Relaxed structures: GaTaO4

The amount of Pt in GaTaO4 was varied, by putting it in place of one Ga atom in cells of 48 and 24 atoms. In each cell the atoms and the lattice relaxed.

Pt substituting for Ga in GaTaO4 (P2/c), 12.5% Pt, spin-polarized, relaxed in HSE06:
{"group": "C2", "cell": {"a": 13.557, "b": 11.228, "c": 9.204, "beta": 132.68}, "sites": [["Ga", "2a", 0, 0.7937, 0], ["Ga", "2b", 0, 0.2941, 0.5], ["Ga", "2b", 0, 0.7947, 0.5], ["Ga", "4c", 0.2457, 0.9576, 0.7463], ["Ga", "4c", 0.2498, 0.9558, 0.2491], ["O", "4c", 0.0837, 0.9325, 0.6981], ["O", "4c", 0.0844, 0.6826, 0.2207], ["O", "4c", 0.085, 0.1826, 0.7224], ["O", "4c", 0.0851, 0.4321, 0.6997], ["O", "4c", 0.0852, 0.6823, 0.7217], ["O", "4c", 0.0855, 0.9309, 0.1994], ["O", "4c", 0.0906, 0.1756, 0.2326], ["O", "4c", 0.0918, 0.4402, 0.2097], ["O", "4c", 0.1631, 0.0666, 0.0261], ["O", "4c", 0.1639, 0.5682, 0.5292], ["O", "4c", 0.1642, 0.8169, 0.5491], ["O", "4c", 0.1647, 0.0676, 0.5303], ["O", "4c", 0.1648, 0.3174, 0.551], ["O", "4c", 0.1655, 0.8161, 0.0507], ["O", "4c", 0.1655, 0.5671, 0.0269], ["O", "4c", 0.1695, 0.3165, 0.0566], ["Pt", "2a", 0, 0.3015, 0], ["Ta", "4c", 0.0001, 0.5383, 0.254], ["Ta", "4c", 0.0024, 0.0351, 0.2514], ["Ta", "4c", 0.2486, 0.7145, 0.497], ["Ta", "4c", 0.25, 0.2113, 0.9974]]}

Pt substituting for Ga in GaTaO4 (P2/c), 12.5% Pt, spin-polarized, relaxed in PBEsol:
{"group": "C2", "cell": {"a": 13.56, "b": 11.227, "c": 9.195, "beta": 132.62}, "sites": [["Ga", "2a", 0, 0.956, 0], ["Ga", "2b", 0, 0.4556, 0.5], ["Ga", "2b", 0, 0.955, 0.5], ["Ga", "4c", 0.2453, 0.7927, 0.7448], ["Ga", "4c", 0.25, 0.2949, 0.7492], ["O", "4c", 0.0837, 0.8178, 0.4686], ["O", "4c", 0.0842, 0.0679, 0.9486], ["O", "4c", 0.0846, 0.5678, 0.4476], ["O", "4c", 0.0849, 0.0681, 0.4491], ["O", "4c", 0.0852, 0.3185, 0.4701], ["O", "4c", 0.0856, 0.8194, 0.9715], ["O", "4c", 0.0896, 0.5737, 0.9499], ["O", "4c", 0.0914, 0.3108, 0.9739], ["O", "4c", 0.1636, 0.6829, 0.2996], ["O", "4c", 0.1641, 0.9326, 0.7793], ["O", "4c", 0.1644, 0.1815, 0.7984], ["O", "4c", 0.1647, 0.4323, 0.7792], ["O", "4c", 0.165, 0.6818, 0.7993], ["O", "4c", 0.1653, 0.9334, 0.2805], ["O", "4c", 0.1659, 0.1826, 0.3036], ["O", "4c", 0.1693, 0.4334, 0.2819], ["Pt", "2a", 0, 0.4481, 0], ["Ta", "4c", 0, 0.2112, 0.7465], ["Ta", "4c", 0.0022, 0.7142, 0.7537], ["Ta", "4c", 0.2487, 0.0361, 0.9999], ["Ta", "4c", 0.25, 0.0392, 0.4976]]}

Pt substituting for Ga in GaTaO4 (P2/c), 12.5% Pt, spin-polarized, relaxed in r2SCAN:
{"group": "C2", "cell": {"a": 13.565, "b": 11.235, "c": 9.198, "beta": 132.64}, "sites": [["Ga", "2a", 0, 0.9561, 0], ["Ga", "2b", 0, 0.4557, 0.5], ["Ga", "2b", 0, 0.9552, 0.5], ["Ga", "4c", 0.2456, 0.7926, 0.7448], ["Ga", "4c", 0.2498, 0.7944, 0.2506], ["O", "4c", 0.0837, 0.8179, 0.4691], ["O", "4c", 0.0841, 0.0674, 0.9486], ["O", "4c", 0.0846, 0.5672, 0.4478], ["O", "4c", 0.0848, 0.0677, 0.449], ["O", "4c", 0.0853, 0.3184, 0.4706], ["O", "4c", 0.0858, 0.8196, 0.9718], ["O", "4c", 0.0907, 0.5746, 0.9495], ["O", "4c", 0.0923, 0.3099, 0.9743], ["O", "4c", 0.1632, 0.6833, 0.2993], ["O", "4c", 0.164, 0.9327, 0.7792], ["O", "4c", 0.1641, 0.1819, 0.7979], ["O", "4c", 0.1646, 0.4321, 0.7787], ["O", "4c", 0.1649, 0.6824, 0.7986], ["O", "4c", 0.1652, 0.9334, 0.2801], ["O", "4c", 0.1658, 0.183, 0.3037], ["O", "4c", 0.1701, 0.4329, 0.2832], ["Pt", "2a", 0, 0.4485, 0], ["Ta", "4c", 0.0001, 0.2117, 0.7461], ["Ta", "4c", 0.0025, 0.7151, 0.7537], ["Ta", "4c", 0.2484, 0.0353, 0.0002], ["Ta", "4c", 0.25, 0.0388, 0.4971]]}

Pt substituting for Ga in GaTaO4 (P2/c), 25% Pt, spin-polarized, relaxed in HSE06:
24
Lattice="-4.6055 0 -5.0449 4.6029 0 -4.9621 4.6042 -5.6568 0.0414" pbc="T T T"
Ga -0.009 -0.935 -8.812
Ta 2.3 -3.83 -8.735
O 5.641 -4.991 -7.906
O 1.242 -2.147 -7.891
O -1.083 -0.732 -7.196
O 3.312 -3.397 -7.129
Ta 2.301 -1.844 -6.268
Pt 4.603 -4.835 -6.213
O -3.55 -0.637 -5.456
O 1.274 -3.493 -5.393
O 5.893 -3.397 -5.297
O 1.08 -0.732 -5.313
O 3.346 -2.193 -4.598
O -1.245 -2.147 -4.617
O 3.564 -4.991 -4.52
O 8.148 -4.986 -4.538
Ta 2.301 -3.778 -3.732
Ga 0.005 -0.935 -3.697
O 1.257 -2.193 -2.866
O 5.662 -4.986 -2.843
O 3.328 -3.493 -2.07
O -1.056 -0.637 -2.091
Ga 4.604 -4.729 -1.209
Ta 2.301 -1.844 -1.195

Pt substituting for Ga in GaTaO4 (P2/c), 25% Pt, spin-polarized, relaxed in PBEsol:
24
Lattice="-4.573 0 -5.0474 4.5995 0 -4.991 4.5862 -5.6403 0.0282" pbc="T T T"
Ta 2.316 -3.802 -8.77
Ga 0.016 -0.916 -8.84
O 5.645 -4.993 -7.961
O 1.25 -2.15 -7.927
O -1.06 -0.699 -7.191
O 3.362 -3.4 -7.149
Ta 2.313 -1.855 -6.295
Pt 4.603 -4.826 -6.246
O -3.519 -0.634 -5.464
O 1.281 -3.478 -5.425
O 1.093 -0.699 -5.357
O 5.843 -3.4 -5.342
O 8.121 -4.974 -4.579
O 3.349 -2.184 -4.61
O -1.217 -2.15 -4.621
O 3.561 -4.993 -4.531
Ta 2.303 -3.763 -3.75
Ga 0.017 -0.916 -3.708
O 5.657 -4.974 -2.866
O 1.257 -2.184 -2.89
O 3.325 -3.478 -2.076
O -1.047 -0.634 -2.093
Ga 4.59 -4.729 -1.227
Ta 2.293 -1.855 -1.206

Pt substituting for Ga in GaTaO4 (P2/c), 25% Pt, spin-polarized, relaxed in r2SCAN:
24
Lattice="-4.5939 0 -5.0491 4.603 0 -4.9769 4.5984 -5.6612 0.0361" pbc="T T T"
Ta 2.307 -3.835 -8.755
Ga 0.002 -0.932 -8.832
O 5.643 -5.003 -7.937
O 1.241 -2.147 -7.91
O -1.077 -0.731 -7.213
O 3.327 -3.397 -7.148
Ta 2.304 -1.845 -6.285
Pt 4.604 -4.84 -6.23
O -3.538 -0.631 -5.462
O 1.274 -3.498 -5.41
O 5.881 -3.397 -5.313
O 1.088 -0.731 -5.319
O 8.141 -4.994 -4.559
O 3.355 -2.196 -4.608
O -1.23 -2.147 -4.622
O 3.565 -5.003 -4.523
Ta 2.303 -3.776 -3.742
Ga 0.009 -0.932 -3.701
O 5.661 -4.994 -2.852
O 1.25 -2.196 -2.875
O 3.331 -3.498 -2.073
O -1.054 -0.631 -2.093
Ga 4.6 -4.736 -1.217
Ta 2.301 -1.845 -1.198
